Relaxed crystal structures

Cs2HfCl6 (P-3m1), relaxed in r2SCAN+rVV10:
{"group": "P-3m1", "cell": {"a": 7.215, "c": 5.924}, "sites": [["Cs", "2d", "1/3", "2/3", 0.2658], ["Hf", "1a", 0, 0, 0], ["Cl", "6i", 0.1619, 0.8381, 0.7655]]}

Cs2SeF6 (P-3m1), relaxed in r2SCAN+rVV10:
{"group": "P-3m1", "cell": {"a": 6.212, "c": 4.928}, "sites": [["Cs", "2d", "1/3", "2/3", 0.2965], ["Se", "1a", 0, 0, 0], ["F", "6i", 0.1511, 0.8489, 0.7816]]}

Tl2ZrF6 (P-3m1), relaxed in r2SCAN+rVV10:
{"group": "P-3m1", "cell": {"a": 6.058, "c": 4.727}, "sites": [["Tl", "2d", "1/3", "2/3", 0.3231], ["Zr", "1a", 0, 0, 0], ["F", "6i", 0.1599, 0.8401, 0.7637]]}

Cs2SF6 (P-3m1), relaxed in r2SCAN+rVV10:
{"group": "P-3m1", "cell": {"a": 6.115, "c": 4.918}, "sites": [["Cs", "2d", "1/3", "2/3", 0.2972], ["S", "1a", 0, 0, 0], ["F", "6i", 0.1461, 0.8539, 0.7883]]}

Cs2SF6 (R3m), relaxed in r2SCAN+rVV10:
{"group": "R3m", "cell": {"a": 6.362, "c": 15.019}, "sites": [["Cs", "3a", 0, 0, 0.25], ["Cs", "3a", 0, 0, 0.7463], ["S", "3a", 0, 0, 0.005], ["F", "9b", 0.1559, 0.8441, 0.0715], ["F", "9b", 0.8748, 0.1252, 0.935]]}

Pb2MgF6 (P-3m1), relaxed in r2SCAN+rVV10:
{"group": "P-3m1", "cell": {"a": 5.612, "c": 4.238}, "sites": [["Pb", "2d", "1/3", "2/3", 0.2782], ["Mg", "1a", 0, 0, 0], ["F", "6i", 0.173, 0.827, 0.7595]]}

Tl2ThCl6 (P-3m1), relaxed in r2SCAN+rVV10:
{"group": "P-3m1", "cell": {"a": 7.346, "c": 5.663}, "sites": [["Tl", "2d", "1/3", "2/3", 0.2524], ["Th", "1a", 0, 0, 0], ["Cl", "6i", 0.1773, 0.8227, 0.7462]]}
